Relaxed crystal structures

Ba3Sn2 (R-3), relaxed in r2SCAN:
{"group": "R-3", "cell": {"a": 10.961, "c": 19.631}, "sites": [["Ba", "3a", 0, 0, 0], ["Ba", "6c", 0, 0, 0.2001], ["Ba", "18f", 0.0886, 0.3987, 0.0755], ["Sn", "18f", 0.3124, 0.2348, 0.1024]]}

Sr3Si2 (P43212), relaxed in r2SCAN:
{"group": "P4_32_12", "cell": {"a": 6.045, "c": 16.115}, "sites": [["Sr", "4a", 0.1679, 0.1679, 0], ["Sr", "8b", 0.0814, 0.3481, 0.3887], ["Si", "8b", 0.0784, 0.1549, 0.7955]]}
